Relaxed structures from a DFT study of C at the coincidence interface of Ir(111) with TiN(001)

They can include metastable forms and reference structures, such as a clean host or a free molecule. Learned potentials proposed many of the starting structures, and made any amorphous part.

A slab (CIr96N44Ti44), relaxed in r2SCAN with the first 38 atoms held:
185
Lattice="-2.7187 9.4178 0 -10.8748 0 0 0 0 32.82" pbc="T T F"
N -5.937 3.401 12.62
N -4.242 0.839 12.66
N -7.629 5.966 12.664
N -11.836 6.86 12.755
N -9.361 8.602 12.848
N -13.565 9.404 12.761
Ti -6.284 1.342 12.916
N -8.371 1.734 12.872
Ti -3.92 2.897 12.92
Ti -7.946 3.894 12.921
N -10.057 4.355 12.94
N -3.48 5.051 12.913
Ti -5.589 5.459 12.915
N -5.197 7.61 12.901
Ti -2.211 0.412 13.002
Ti -10.405 1.964 12.961
N -1.811 2.458 12.957
Ti -12.258 4.905 12.988
Ti -9.641 6.406 12.987
Ti -3.129 7.415 12.988
Ti -7.311 8.134 12.992
Ti -11.398 8.884 12.959
Ir -7.953 2.192 15.015
Ir -2.466 2.212 15.036
Ir -3.888 4.589 14.987
Ir -5.247 6.966 15.037
Ir -9.377 4.56 15.053
Ir -9.305 9.245 15.056
Ir -5.199 2.216 15.267
Ir -6.604 4.586 15.267
Ir -10.712 6.916 15.329
Ir -7.972 6.931 15.275
Ir -6.56 9.273 15.293
Ir -3.856 9.263 15.343
Ir -10.679 2.202 15.418
Ir -12.03 4.558 15.425
Ir -2.5 6.92 15.391
Ir -12.048 9.262 15.391
N -2.087 0.415 6.53
N -6.296 1.271 6.502
N -10.503 2.131 6.549
N -3.811 2.981 6.518
N -8.035 3.839 6.512
N -5.548 5.547 6.509
N -9.761 6.403 6.523
N -3.08 7.259 6.537
N -7.28 8.116 6.506
N -11.49 8.978 6.527
Ti -5.921 3.411 6.643
N -12.224 4.69 6.553
Ti -4.182 0.846 6.652
Ti -8.407 1.704 6.686
Ti -1.714 2.558 6.711
Ti -10.137 4.264 6.707
Ti -3.44 5.115 6.699
Ti -7.662 5.971 6.651
Ti -11.859 6.831 6.688
Ti -5.176 7.681 6.683
Ti -9.388 8.55 6.672
Ti -13.588 9.408 6.689
N -4.193 0.84 8.61
Ti -6.3 1.264 8.638
N -5.923 3.409 8.592
Ti -8.03 3.842 8.649
Ti -5.545 5.555 8.647
N -7.653 5.978 8.61
N -11.856 6.835 8.649
Ti -7.28 8.116 8.639
N -9.383 8.545 8.644
Ti -2.094 0.406 8.669
N -8.4 1.698 8.658
Ti -10.502 2.128 8.705
N -1.719 2.551 8.704
Ti -3.815 2.979 8.655
N -10.13 4.268 8.693
Ti -12.226 4.691 8.708
N -3.447 5.123 8.682
Ti -9.753 6.413 8.663
Ti -3.084 7.263 8.683
N -5.182 7.692 8.663
Ti -11.484 8.975 8.673
N -13.586 9.402 8.651
Ti -4.19 0.824 10.709
Ti -8.388 1.711 10.732
Ti -5.922 3.411 10.676
Ti -7.657 5.993 10.711
Ti -11.842 6.849 10.745
Ti -9.366 8.563 10.72
Ti -2.725 9.399 10.749
N -2.1 0.4 10.815
N -6.306 1.268 10.756
N -10.501 2.133 10.847
Ti -1.73 2.544 10.841
N -3.815 2.977 10.778
N -8.036 3.838 10.771
Ti -10.124 4.278 10.811
Ti -3.45 5.106 10.776
N -5.542 5.548 10.769
N -9.746 6.417 10.8
N -3.092 7.262 10.819
Ti -5.193 7.666 10.75
N -7.281 8.116 10.782
N -11.47 8.981 10.799
N -12.222 4.69 10.859
Ir -6.646 1.389 17.392
Ir -8.014 3.748 17.4
Ir -5.255 3.78 17.437
Ir -6.613 6.121 17.45
Ir -3.898 1.444 17.459
Ir -1.195 1.411 17.538
Ir -2.565 3.761 17.488
Ir -9.365 6.104 17.482
Ir -3.926 6.13 17.462
Ir -10.705 8.484 17.533
Ir -7.992 8.469 17.475
Ir -5.26 8.494 17.496
Ir -9.337 1.421 17.557
Ir -10.691 3.766 17.573
Ir -12.055 6.108 17.587
Ir -2.541 8.459 17.58
Ir -10.708 0.629 19.73
Ir -7.97 0.63 19.715
Ir -5.263 0.634 19.663
Ir -2.562 0.63 19.706
Ir -9.325 2.987 19.733
Ir -6.625 2.986 19.653
Ir -3.92 2.992 19.698
Ir -1.2 2.983 19.715
Ir -10.687 5.336 19.748
Ir -7.977 5.331 19.663
Ir -5.274 5.336 19.682
Ir -2.568 5.333 19.713
Ir -12.057 7.685 19.744
Ir -9.328 7.687 19.701
Ir -6.624 7.693 19.676
Ir -3.928 7.685 19.716
Ir -10.705 2.205 21.938
Ir -7.975 2.206 21.93
Ir -5.271 2.19 21.907
Ir -2.554 2.198 21.925
Ir -6.62 4.548 21.932
Ir -12.067 4.557 21.942
Ir -9.335 4.555 21.938
Ir -3.916 4.551 21.933
Ir -10.697 6.911 21.946
Ir -7.983 6.903 21.937
Ir -5.273 6.906 21.924
Ir -2.547 6.906 21.942
Ir -12.05 9.276 21.922
Ir -9.342 9.265 21.911
Ir -6.632 9.262 21.929
Ir -3.906 9.259 21.936
Ir -9.34 1.413 24.133
Ir -6.626 1.41 24.129
Ir -3.916 1.405 24.133
Ir -1.189 1.406 24.133
Ir -10.702 3.771 24.13
Ir -7.977 3.77 24.145
Ir -5.271 3.771 24.145
Ir -2.56 3.767 24.137
Ir -12.071 6.128 24.145
Ir -9.334 6.127 24.147
Ir -6.618 6.122 24.139
Ir -3.922 6.126 24.143
Ir -10.701 8.48 24.136
Ir -7.98 8.473 24.134
Ir -5.272 8.465 24.135
Ir -2.554 8.476 24.132
Ir -10.701 0.627 26.3
Ir -7.99 0.634 26.307
Ir -5.278 0.617 26.306
Ir -2.546 0.691 26.301
Ir -9.343 2.978 26.307
Ir -6.637 2.979 26.311
Ir -3.913 2.979 26.307
Ir -1.185 2.98 26.303
Ir -10.705 5.344 26.31
Ir -8.045 5.306 26.314
Ir -2.494 5.306 26.305
Ir -12.069 7.689 26.303
Ir -9.34 7.699 26.308
Ir -5.275 5.23 26.44
Ir -6.708 7.741 26.434
Ir -3.827 7.738 26.43
C -5.268 6.901 27.388

A slab (CIr96N44Ti44), relaxed in r2SCAN with the first 38 atoms held:
185
Lattice="-2.7187 9.4178 0 -10.8748 0 0 0 0 32.82" pbc="T T F"
N -5.937 3.401 12.62
N -4.242 0.839 12.66
N -7.629 5.966 12.664
N -11.836 6.86 12.755
N -9.361 8.602 12.848
N -13.565 9.404 12.761
Ti -6.284 1.342 12.916
N -8.371 1.734 12.872
Ti -3.92 2.897 12.92
Ti -7.946 3.894 12.921
N -10.057 4.355 12.94
N -3.48 5.051 12.913
Ti -5.589 5.459 12.915
N -5.197 7.61 12.901
Ti -2.211 0.412 13.002
Ti -10.405 1.964 12.961
N -1.811 2.458 12.957
Ti -12.258 4.905 12.988
Ti -9.641 6.406 12.987
Ti -3.129 7.415 12.988
Ti -7.311 8.134 12.992
Ti -11.398 8.884 12.959
Ir -7.953 2.192 15.015
Ir -2.466 2.212 15.036
Ir -3.888 4.589 14.987
Ir -5.247 6.966 15.037
Ir -9.377 4.56 15.053
Ir -9.305 9.245 15.056
Ir -5.199 2.216 15.267
Ir -6.604 4.586 15.267
Ir -10.712 6.916 15.329
Ir -7.972 6.931 15.275
Ir -6.56 9.273 15.293
Ir -3.856 9.263 15.343
Ir -10.679 2.202 15.418
Ir -12.03 4.558 15.425
Ir -2.5 6.92 15.391
Ir -12.048 9.262 15.391
C -11.495 9.134 5.391
N -2.084 0.421 6.528
N -6.281 1.281 6.52
N -3.816 2.986 6.524
N -8.035 3.836 6.509
N -1.354 4.692 6.549
N -5.545 5.545 6.512
N -9.761 6.404 6.525
N -3.079 7.253 6.548
N -7.283 8.115 6.501
Ti -0.097 0.04 6.633
Ti -8.409 1.809 6.625
N -10.512 2.147 6.564
Ti -5.903 3.417 6.648
Ti -9.268 8.522 6.621
Ti -4.163 0.882 6.656
Ti -1.711 2.598 6.723
Ti -10.132 4.264 6.717
Ti -3.466 5.108 6.705
Ti -7.668 5.947 6.654
Ti -11.873 6.694 6.657
Ti -5.19 7.648 6.684
N -11.488 8.981 6.664
N -4.194 0.845 8.614
Ti -6.31 1.251 8.63
N -5.921 3.41 8.597
N -7.652 5.979 8.614
N -11.859 6.82 8.642
Ti -7.259 8.118 8.645
N -9.365 8.541 8.635
Ti -11.489 8.98 8.61
N -2.726 9.41 8.642
Ti -2.105 0.404 8.676
N -8.4 1.714 8.654
Ti -10.498 2.108 8.716
N -1.722 2.551 8.713
Ti -3.82 2.976 8.668
Ti -8.021 3.845 8.661
N -10.13 4.269 8.697
Ti -1.36 4.688 8.728
N -3.452 5.124 8.687
Ti -5.546 5.559 8.659
Ti -9.754 6.433 8.663
Ti -3.077 7.287 8.672
N -5.177 7.689 8.666
Ti -4.189 0.828 10.71
Ti -8.391 1.712 10.746
Ti -5.923 3.415 10.678
Ti -7.663 5.998 10.709
Ti -11.838 6.836 10.75
Ti -9.361 8.564 10.731
N -2.096 0.398 10.811
N -6.309 1.269 10.754
Ti -1.727 2.553 10.837
N -3.816 2.978 10.784
N -8.036 3.832 10.771
Ti -10.122 4.276 10.809
Ti -3.45 5.108 10.781
N -5.542 5.548 10.774
N -9.746 6.418 10.8
N -3.09 7.261 10.817
Ti -5.195 7.659 10.75
N -7.288 8.119 10.781
N -11.469 8.985 10.782
Ti -2.728 9.4 10.761
N -10.5 2.135 10.85
N -12.221 4.694 10.863
Ir -6.643 1.391 17.39
Ir -8.013 3.748 17.401
Ir -5.253 3.78 17.437
Ir -3.896 1.444 17.459
Ir -1.193 1.411 17.539
Ir -2.562 3.76 17.489
Ir -9.364 6.104 17.483
Ir -6.612 6.12 17.451
Ir -3.925 6.13 17.464
Ir -10.703 8.485 17.534
Ir -7.992 8.466 17.47
Ir -5.259 8.494 17.497
Ir -9.336 1.423 17.555
Ir -10.69 3.767 17.575
Ir -12.053 6.107 17.588
Ir -2.54 8.46 17.579
Ir -10.699 0.63 19.728
Ir -7.968 0.632 19.714
Ir -5.266 0.632 19.658
Ir -2.56 0.631 19.709
Ir -9.323 2.985 19.737
Ir -6.623 2.979 19.653
Ir -3.92 2.985 19.694
Ir -1.196 2.981 19.717
Ir -10.684 5.337 19.749
Ir -7.975 5.331 19.666
Ir -5.272 5.334 19.681
Ir -2.566 5.332 19.715
Ir -12.049 7.69 19.743
Ir -9.331 7.692 19.702
Ir -6.625 7.694 19.676
Ir -3.924 7.686 19.716
Ir -10.702 2.205 21.94
Ir -7.974 2.201 21.933
Ir -5.269 2.202 21.923
Ir -2.551 2.199 21.925
Ir -6.621 4.549 21.927
Ir -12.064 4.556 21.942
Ir -9.333 4.554 21.94
Ir -3.912 4.553 21.926
Ir -10.695 6.909 21.948
Ir -7.98 6.901 21.931
Ir -5.272 6.906 21.921
Ir -2.545 6.904 21.937
Ir -12.058 9.268 21.941
Ir -9.334 9.262 21.927
Ir -6.629 9.264 21.922
Ir -3.906 9.259 21.93
Ir -9.34 1.414 24.144
Ir -6.621 1.411 24.139
Ir -3.911 1.411 24.134
Ir -1.191 1.413 24.134
Ir -10.701 3.768 24.143
Ir -7.979 3.766 24.147
Ir -5.267 3.764 24.143
Ir -2.552 3.767 24.14
Ir -12.063 6.123 24.146
Ir -9.338 6.12 24.149
Ir -6.624 6.117 24.136
Ir -3.911 6.121 24.139
Ir -10.697 8.478 24.145
Ir -7.983 8.474 24.136
Ir -5.271 8.474 24.133
Ir -2.548 8.477 24.135
Ir -10.706 0.628 26.307
Ir -7.983 0.628 26.315
Ir -5.266 0.621 26.312
Ir -2.549 0.627 26.306
Ir -9.343 2.982 26.315
Ir -6.625 2.977 26.317
Ir -3.909 2.978 26.31
Ir -1.19 2.981 26.308
Ir -10.704 5.336 26.312
Ir -7.983 5.334 26.317
Ir -5.267 5.332 26.311
Ir -2.548 5.338 26.311
Ir -12.065 7.692 26.309
Ir -9.341 7.691 26.316
Ir -6.626 7.685 26.309
Ir -3.909 7.693 26.306

A slab (CIr96N44Ti44), relaxed in r2SCAN with the first 38 atoms held:
185
Lattice="-2.7187 9.4178 0 -10.8748 0 0 0 0 32.82" pbc="T T F"
N -5.937 3.401 12.62
N -4.242 0.839 12.66
N -7.629 5.966 12.664
N -11.836 6.86 12.755
N -9.361 8.602 12.848
N -13.565 9.404 12.761
Ti -6.284 1.342 12.916
N -8.371 1.734 12.872
Ti -3.92 2.897 12.92
Ti -7.946 3.894 12.921
N -10.057 4.355 12.94
N -3.48 5.051 12.913
Ti -5.589 5.459 12.915
N -5.197 7.61 12.901
Ti -2.211 0.412 13.002
Ti -10.405 1.964 12.961
N -1.811 2.458 12.957
Ti -12.258 4.905 12.988
Ti -9.641 6.406 12.987
Ti -3.129 7.415 12.988
Ti -7.311 8.134 12.992
Ti -11.398 8.884 12.959
Ir -7.953 2.192 15.015
Ir -2.466 2.212 15.036
Ir -3.888 4.589 14.987
Ir -5.247 6.966 15.037
Ir -9.377 4.56 15.053
Ir -9.305 9.245 15.056
Ir -5.199 2.216 15.267
Ir -6.604 4.586 15.267
Ir -10.712 6.916 15.329
Ir -7.972 6.931 15.275
Ir -6.56 9.273 15.293
Ir -3.856 9.263 15.343
Ir -10.679 2.202 15.418
Ir -12.03 4.558 15.425
Ir -2.5 6.92 15.391
Ir -12.048 9.262 15.391
C -1.325 4.573 5.426
N -2.088 0.42 6.524
N -6.291 1.266 6.505
N -3.824 2.972 6.537
N -8.041 3.833 6.508
N -5.544 5.548 6.503
N -9.757 6.408 6.537
N -3.081 7.259 6.539
N -7.283 8.117 6.509
N -11.486 8.968 6.523
N -10.494 2.115 6.564
Ti -1.714 2.455 6.64
Ti -5.942 3.374 6.646
Ti -10.035 4.22 6.636
Ti -3.555 5.151 6.643
Ti -11.846 6.956 6.647
Ti -4.201 0.838 6.657
Ti -8.412 1.662 6.694
N -12.225 4.686 6.709
Ti -7.643 6.005 6.653
Ti -5.17 7.709 6.687
Ti -9.363 8.555 6.678
Ti -2.717 9.403 6.698
N -4.196 0.841 8.614
Ti -3.805 2.994 8.645
N -5.924 3.404 8.595
Ti -12.221 4.677 8.643
N -7.657 5.98 8.614
N -11.853 6.85 8.64
N -9.378 8.542 8.649
Ti -2.1 0.41 8.681
Ti -6.297 1.266 8.651
N -8.399 1.699 8.664
Ti -10.507 2.145 8.71
N -1.721 2.536 8.696
Ti -8.023 3.844 8.653
N -10.115 4.26 8.684
N -3.463 5.125 8.672
Ti -5.563 5.551 8.651
Ti -9.762 6.389 8.653
Ti -3.079 7.243 8.684
N -5.182 7.691 8.665
Ti -7.282 8.113 8.652
Ti -11.473 8.981 8.691
N -13.585 9.4 8.655
Ti -4.187 0.821 10.71
Ti -8.393 1.701 10.731
Ti -5.926 3.405 10.676
Ti -7.652 6 10.709
Ti -5.189 7.666 10.748
Ti -9.365 8.564 10.723
Ti -2.73 9.398 10.747
N -2.1 0.407 10.815
N -6.306 1.267 10.762
N -3.813 2.977 10.776
N -8.044 3.839 10.769
Ti -10.121 4.275 10.837
N -12.22 4.683 10.844
Ti -3.461 5.108 10.794
N -5.536 5.544 10.769
N -9.748 6.417 10.798
Ti -11.844 6.867 10.75
N -3.092 7.261 10.821
N -7.281 8.116 10.788
N -11.471 8.975 10.804
N -10.504 2.135 10.85
Ti -1.728 2.541 10.864
Ir -6.644 1.392 17.389
Ir -8.014 3.75 17.401
Ir -5.253 3.781 17.437
Ir -3.896 1.444 17.46
Ir -1.193 1.411 17.54
Ir -2.561 3.76 17.49
Ir -9.365 6.105 17.484
Ir -6.612 6.121 17.451
Ir -3.925 6.13 17.464
Ir -10.703 8.485 17.534
Ir -7.992 8.466 17.47
Ir -5.259 8.495 17.497
Ir -9.337 1.423 17.555
Ir -10.69 3.768 17.575
Ir -12.054 6.108 17.588
Ir -2.54 8.46 17.58
Ir -10.699 0.63 19.729
Ir -7.969 0.633 19.714
Ir -5.267 0.633 19.658
Ir -2.561 0.632 19.71
Ir -9.324 2.985 19.738
Ir -6.624 2.98 19.652
Ir -3.921 2.986 19.694
Ir -1.197 2.982 19.718
Ir -10.685 5.337 19.75
Ir -7.976 5.332 19.666
Ir -5.273 5.334 19.681
Ir -2.567 5.333 19.715
Ir -12.05 7.691 19.743
Ir -9.332 7.692 19.702
Ir -6.626 7.694 19.676
Ir -3.925 7.686 19.716
Ir -10.703 2.205 21.94
Ir -7.975 2.201 21.933
Ir -5.27 2.202 21.923
Ir -2.552 2.199 21.925
Ir -6.622 4.549 21.927
Ir -12.065 4.557 21.942
Ir -9.334 4.555 21.941
Ir -3.913 4.553 21.927
Ir -10.696 6.91 21.948
Ir -7.981 6.901 21.932
Ir -5.273 6.907 21.921
Ir -2.546 6.904 21.937
Ir -12.059 9.268 21.941
Ir -9.335 9.262 21.927
Ir -6.63 9.265 21.922
Ir -3.907 9.26 21.931
Ir -9.341 1.414 24.144
Ir -6.623 1.411 24.139
Ir -3.912 1.412 24.134
Ir -1.192 1.414 24.134
Ir -10.703 3.768 24.143
Ir -7.98 3.766 24.148
Ir -5.269 3.764 24.143
Ir -2.553 3.767 24.14
Ir -12.064 6.123 24.147
Ir -9.339 6.121 24.15
Ir -6.626 6.118 24.136
Ir -3.913 6.121 24.139
Ir -10.699 8.479 24.145
Ir -7.984 8.474 24.136
Ir -5.272 8.475 24.134
Ir -2.55 8.478 24.135
Ir -10.707 0.628 26.307
Ir -7.984 0.628 26.316
Ir -5.268 0.621 26.313
Ir -2.55 0.628 26.306
Ir -9.345 2.982 26.316
Ir -6.627 2.977 26.318
Ir -3.911 2.978 26.311
Ir -1.192 2.982 26.309
Ir -10.706 5.337 26.313
Ir -7.984 5.335 26.317
Ir -5.268 5.332 26.311
Ir -2.55 5.339 26.311
Ir -12.067 7.692 26.309
Ir -9.342 7.692 26.316
Ir -6.628 7.685 26.309
Ir -3.911 7.694 26.306

A slab (CIr96N44Ti44), relaxed in r2SCAN with the first 38 atoms held:
185
Lattice="-2.7187 9.4178 0 -10.8748 0 0 0 0 32.82" pbc="T T F"
N -5.937 3.401 12.62
N -4.242 0.839 12.66
N -7.629 5.966 12.664
N -11.836 6.86 12.755
N -9.361 8.602 12.848
N -13.565 9.404 12.761
Ti -6.284 1.342 12.916
N -8.371 1.734 12.872
Ti -3.92 2.897 12.92
Ti -7.946 3.894 12.921
N -10.057 4.355 12.94
N -3.48 5.051 12.913
Ti -5.589 5.459 12.915
N -5.197 7.61 12.901
Ti -2.211 0.412 13.002
Ti -10.405 1.964 12.961
N -1.811 2.458 12.957
Ti -12.258 4.905 12.988
Ti -9.641 6.406 12.987
Ti -3.129 7.415 12.988
Ti -7.311 8.134 12.992
Ti -11.398 8.884 12.959
Ir -7.953 2.192 15.015
Ir -2.466 2.212 15.036
Ir -3.888 4.589 14.987
Ir -5.247 6.966 15.037
Ir -9.377 4.56 15.053
Ir -9.305 9.245 15.056
Ir -5.199 2.216 15.267
Ir -6.604 4.586 15.267
Ir -10.712 6.916 15.329
Ir -7.972 6.931 15.275
Ir -6.56 9.273 15.293
Ir -3.856 9.263 15.343
Ir -10.679 2.202 15.418
Ir -12.03 4.558 15.425
Ir -2.5 6.92 15.391
Ir -12.048 9.262 15.391
C -5.591 5.54 5.371
N -2.087 0.407 6.529
N -6.3 1.273 6.497
N -3.812 2.975 6.523
N -8.049 3.828 6.527
N -9.761 6.404 6.522
N -3.078 7.261 6.548
N -7.287 8.122 6.516
N -11.496 8.978 6.53
N -10.503 2.126 6.556
Ti -5.93 3.283 6.597
N -1.352 4.686 6.551
N -5.552 5.549 6.65
Ti -7.771 6.006 6.597
Ti -5.168 7.808 6.639
Ti -4.188 0.843 6.661
Ti -8.43 1.696 6.693
Ti -1.724 2.522 6.718
Ti -10.157 4.232 6.711
Ti -3.331 5.078 6.652
Ti -11.848 6.865 6.689
Ti -9.386 8.577 6.678
Ti -13.568 9.408 6.694
N -4.195 0.838 8.615
N -5.926 3.39 8.587
Ti -8.025 3.857 8.639
Ti -5.553 5.549 8.59
N -7.673 5.984 8.605
Ti -7.281 8.099 8.643
N -9.385 8.543 8.649
Ti -2.085 0.414 8.688
Ti -6.312 1.262 8.654
N -8.407 1.697 8.664
Ti -10.504 2.127 8.719
N -1.719 2.552 8.711
Ti -3.819 2.991 8.658
N -10.128 4.262 8.698
Ti -12.211 4.69 8.716
N -3.434 5.117 8.673
Ti -9.769 6.41 8.669
N -11.86 6.836 8.652
Ti -3.092 7.25 8.673
N -5.181 7.704 8.658
Ti -11.486 8.969 8.687
N -13.583 9.4 8.655
Ti -4.193 0.824 10.708
Ti -8.388 1.707 10.736
Ti -5.922 3.405 10.681
Ti -7.661 5.992 10.721
Ti -11.843 6.856 10.747
Ti -9.363 8.562 10.72
N -2.101 0.392 10.818
N -6.306 1.273 10.759
Ti -1.736 2.537 10.837
N -3.817 2.977 10.78
N -8.035 3.838 10.769
Ti -10.129 4.275 10.81
Ti -3.442 5.108 10.79
N -5.541 5.549 10.756
N -9.742 6.415 10.797
N -3.093 7.26 10.82
Ti -5.193 7.676 10.764
N -7.281 8.115 10.784
N -11.471 8.981 10.806
Ti -2.724 9.396 10.752
N -10.501 2.132 10.852
N -1.354 4.69 10.857
Ir -6.644 1.392 17.389
Ir -8.013 3.749 17.401
Ir -5.253 3.78 17.437
Ir -3.896 1.444 17.459
Ir -1.193 1.411 17.539
Ir -2.561 3.761 17.491
Ir -9.365 6.104 17.483
Ir -6.612 6.121 17.451
Ir -3.925 6.13 17.464
Ir -10.703 8.485 17.534
Ir -7.992 8.466 17.47
Ir -5.259 8.495 17.497
Ir -9.337 1.423 17.555
Ir -10.69 3.768 17.575
Ir -12.054 6.107 17.588
Ir -2.54 8.46 17.58
Ir -10.699 0.63 19.729
Ir -7.968 0.633 19.714
Ir -5.266 0.633 19.658
Ir -2.561 0.632 19.71
Ir -9.323 2.985 19.737
Ir -6.623 2.98 19.653
Ir -3.92 2.986 19.695
Ir -1.197 2.982 19.718
Ir -10.685 5.337 19.75
Ir -7.976 5.332 19.666
Ir -5.273 5.334 19.681
Ir -2.567 5.333 19.715
Ir -12.049 7.691 19.743
Ir -9.331 7.692 19.702
Ir -6.626 7.694 19.676
Ir -3.925 7.687 19.716
Ir -10.703 2.205 21.94
Ir -7.974 2.201 21.933
Ir -5.269 2.202 21.923
Ir -2.551 2.199 21.925
Ir -6.622 4.549 21.927
Ir -12.064 4.557 21.942
Ir -9.333 4.555 21.94
Ir -3.913 4.553 21.927
Ir -10.695 6.91 21.948
Ir -7.98 6.901 21.931
Ir -5.273 6.907 21.921
Ir -2.546 6.904 21.937
Ir -12.058 9.268 21.941
Ir -9.334 9.262 21.927
Ir -6.63 9.265 21.922
Ir -3.907 9.26 21.931
Ir -9.341 1.414 24.144
Ir -6.622 1.411 24.139
Ir -3.911 1.412 24.134
Ir -1.191 1.414 24.134
Ir -10.702 3.768 24.143
Ir -7.979 3.766 24.147
Ir -5.268 3.764 24.143
Ir -2.552 3.767 24.14
Ir -12.064 6.123 24.147
Ir -9.339 6.121 24.15
Ir -6.625 6.118 24.136
Ir -3.912 6.121 24.139
Ir -10.698 8.479 24.145
Ir -7.984 8.474 24.136
Ir -5.272 8.475 24.134
Ir -2.549 8.478 24.135
Ir -10.707 0.628 26.307
Ir -7.983 0.628 26.315
Ir -5.267 0.621 26.312
Ir -2.549 0.628 26.306
Ir -9.344 2.982 26.315
Ir -6.626 2.977 26.318
Ir -3.91 2.978 26.31
Ir -1.191 2.982 26.309
Ir -10.705 5.337 26.313
Ir -7.984 5.335 26.317
Ir -5.268 5.332 26.311
Ir -2.549 5.339 26.311
Ir -12.066 7.692 26.309
Ir -9.341 7.692 26.316
Ir -6.627 7.685 26.309
Ir -3.91 7.694 26.306

A slab (CIr96N44Ti44), relaxed in r2SCAN with the first 38 atoms held:
185
Lattice="-2.7187 9.4178 0 -10.8748 0 0 0 0 32.82" pbc="T T F"
N -5.937 3.401 12.62
N -4.242 0.839 12.66
N -7.629 5.966 12.664
N -11.836 6.86 12.755
N -9.361 8.602 12.848
N -13.565 9.404 12.761
Ti -6.284 1.342 12.916
N -8.371 1.734 12.872
Ti -3.92 2.897 12.92
Ti -7.946 3.894 12.921
N -10.057 4.355 12.94
N -3.48 5.051 12.913
Ti -5.589 5.459 12.915
N -5.197 7.61 12.901
Ti -2.211 0.412 13.002
Ti -10.405 1.964 12.961
N -1.811 2.458 12.957
Ti -12.258 4.905 12.988
Ti -9.641 6.406 12.987
Ti -3.129 7.415 12.988
Ti -7.311 8.134 12.992
Ti -11.398 8.884 12.959
Ir -7.953 2.192 15.015
Ir -2.466 2.212 15.036
Ir -3.888 4.589 14.987
Ir -5.247 6.966 15.037
Ir -9.377 4.56 15.053
Ir -9.305 9.245 15.056
Ir -5.199 2.216 15.267
Ir -6.604 4.586 15.267
Ir -10.712 6.916 15.329
Ir -7.972 6.931 15.275
Ir -6.56 9.273 15.293
Ir -3.856 9.263 15.343
Ir -10.679 2.202 15.418
Ir -12.03 4.558 15.425
Ir -2.5 6.92 15.391
Ir -12.048 9.262 15.391
C -10.576 2.268 5.419
N -2.092 0.406 6.545
N -6.299 1.27 6.495
N -3.807 2.988 6.514
N -8.024 3.845 6.53
N -5.554 5.551 6.512
N -9.761 6.399 6.517
N -3.085 7.267 6.532
N -7.279 8.114 6.51
N -11.49 8.979 6.529
Ti -8.285 1.669 6.638
Ti -1.808 2.604 6.633
Ti -5.902 3.449 6.645
Ti -10.139 4.368 6.638
N -1.36 4.708 6.57
Ti -2.729 9.278 6.65
Ti -4.203 0.813 6.653
N -10.502 2.133 6.698
Ti -3.437 5.154 6.707
Ti -7.644 5.977 6.655
Ti -11.857 6.835 6.697
Ti -5.203 7.675 6.69
Ti -9.395 8.52 6.676
N -4.188 0.837 8.613
Ti -6.278 1.266 8.644
N -8.384 1.694 8.649
Ti -10.514 2.14 8.637
N -5.921 3.414 8.595
Ti -8.043 3.828 8.641
N -7.651 5.976 8.614
N -9.382 8.545 8.647
N -2.715 9.387 8.642
Ti -2.087 0.429 8.658
N -1.733 2.559 8.694
Ti -3.816 2.976 8.656
N -10.13 4.284 8.686
Ti -12.222 4.674 8.714
N -3.449 5.121 8.688
Ti -5.549 5.552 8.659
Ti -9.746 6.411 8.674
N -11.858 6.837 8.653
Ti -3.095 7.258 8.701
N -5.187 7.694 8.669
Ti -7.279 8.119 8.652
Ti -11.491 8.994 8.675
Ti -4.197 0.821 10.706
Ti -8.374 1.709 10.743
Ti -5.92 3.419 10.677
Ti -7.659 5.996 10.712
Ti -11.84 6.853 10.744
Ti -9.371 8.56 10.717
N -2.098 0.402 10.813
N -6.312 1.271 10.757
N -10.505 2.139 10.832
N -3.808 2.976 10.775
N -8.039 3.838 10.769
Ti -10.127 4.281 10.831
Ti -3.446 5.113 10.774
N -5.543 5.549 10.775
N -9.747 6.41 10.801
N -3.091 7.267 10.824
Ti -5.194 7.665 10.754
N -7.282 8.116 10.787
N -11.47 8.981 10.8
Ti -2.722 9.382 10.755
Ti -1.731 2.543 10.87
N -12.22 4.688 10.862
Ir -6.646 1.391 17.388
Ir -8.014 3.749 17.402
Ir -5.255 3.78 17.438
Ir -3.897 1.443 17.459
Ir -1.195 1.411 17.539
Ir -2.563 3.76 17.489
Ir -9.366 6.104 17.483
Ir -6.614 6.12 17.452
Ir -3.926 6.13 17.463
Ir -10.704 8.484 17.534
Ir -7.993 8.466 17.47
Ir -5.26 8.494 17.497
Ir -9.339 1.423 17.555
Ir -10.691 3.767 17.576
Ir -12.055 6.107 17.589
Ir -2.541 8.459 17.581
Ir -10.701 0.629 19.729
Ir -7.97 0.632 19.714
Ir -5.268 0.633 19.657
Ir -2.563 0.631 19.71
Ir -9.326 2.985 19.738
Ir -6.625 2.979 19.653
Ir -3.922 2.985 19.694
Ir -1.199 2.981 19.717
Ir -10.686 5.336 19.75
Ir -7.978 5.331 19.666
Ir -5.274 5.334 19.681
Ir -2.568 5.332 19.715
Ir -12.051 7.69 19.743
Ir -9.333 7.692 19.702
Ir -6.628 7.694 19.676
Ir -3.926 7.686 19.716
Ir -10.705 2.205 21.941
Ir -7.976 2.201 21.933
Ir -5.271 2.201 21.923
Ir -2.553 2.198 21.925
Ir -6.623 4.548 21.927
Ir -12.066 4.556 21.942
Ir -9.335 4.554 21.94
Ir -3.915 4.553 21.926
Ir -10.697 6.909 21.948
Ir -7.982 6.9 21.931
Ir -5.274 6.906 21.921
Ir -2.547 6.903 21.937
Ir -12.06 9.267 21.941
Ir -9.336 9.261 21.927
Ir -6.632 9.264 21.922
Ir -3.908 9.259 21.93
Ir -9.343 1.413 24.144
Ir -6.624 1.41 24.139
Ir -3.913 1.411 24.134
Ir -1.193 1.413 24.134
Ir -10.704 3.767 24.143
Ir -7.981 3.765 24.147
Ir -5.27 3.763 24.143
Ir -2.555 3.766 24.14
Ir -12.066 6.122 24.147
Ir -9.341 6.12 24.15
Ir -6.627 6.117 24.136
Ir -3.914 6.12 24.139
Ir -10.7 8.478 24.145
Ir -7.986 8.474 24.136
Ir -5.274 8.474 24.133
Ir -2.551 8.477 24.135
Ir -10.709 0.628 26.307
Ir -7.986 0.627 26.315
Ir -5.269 0.62 26.312
Ir -2.551 0.627 26.306
Ir -9.346 2.981 26.315
Ir -6.628 2.976 26.318
Ir -3.912 2.977 26.31
Ir -1.193 2.981 26.308
Ir -10.707 5.336 26.312
Ir -7.986 5.334 26.317
Ir -5.27 5.331 26.311
Ir -2.551 5.338 26.311
Ir -12.068 7.691 26.309
Ir -9.344 7.691 26.316
Ir -6.629 7.684 26.309
Ir -3.912 7.693 26.306
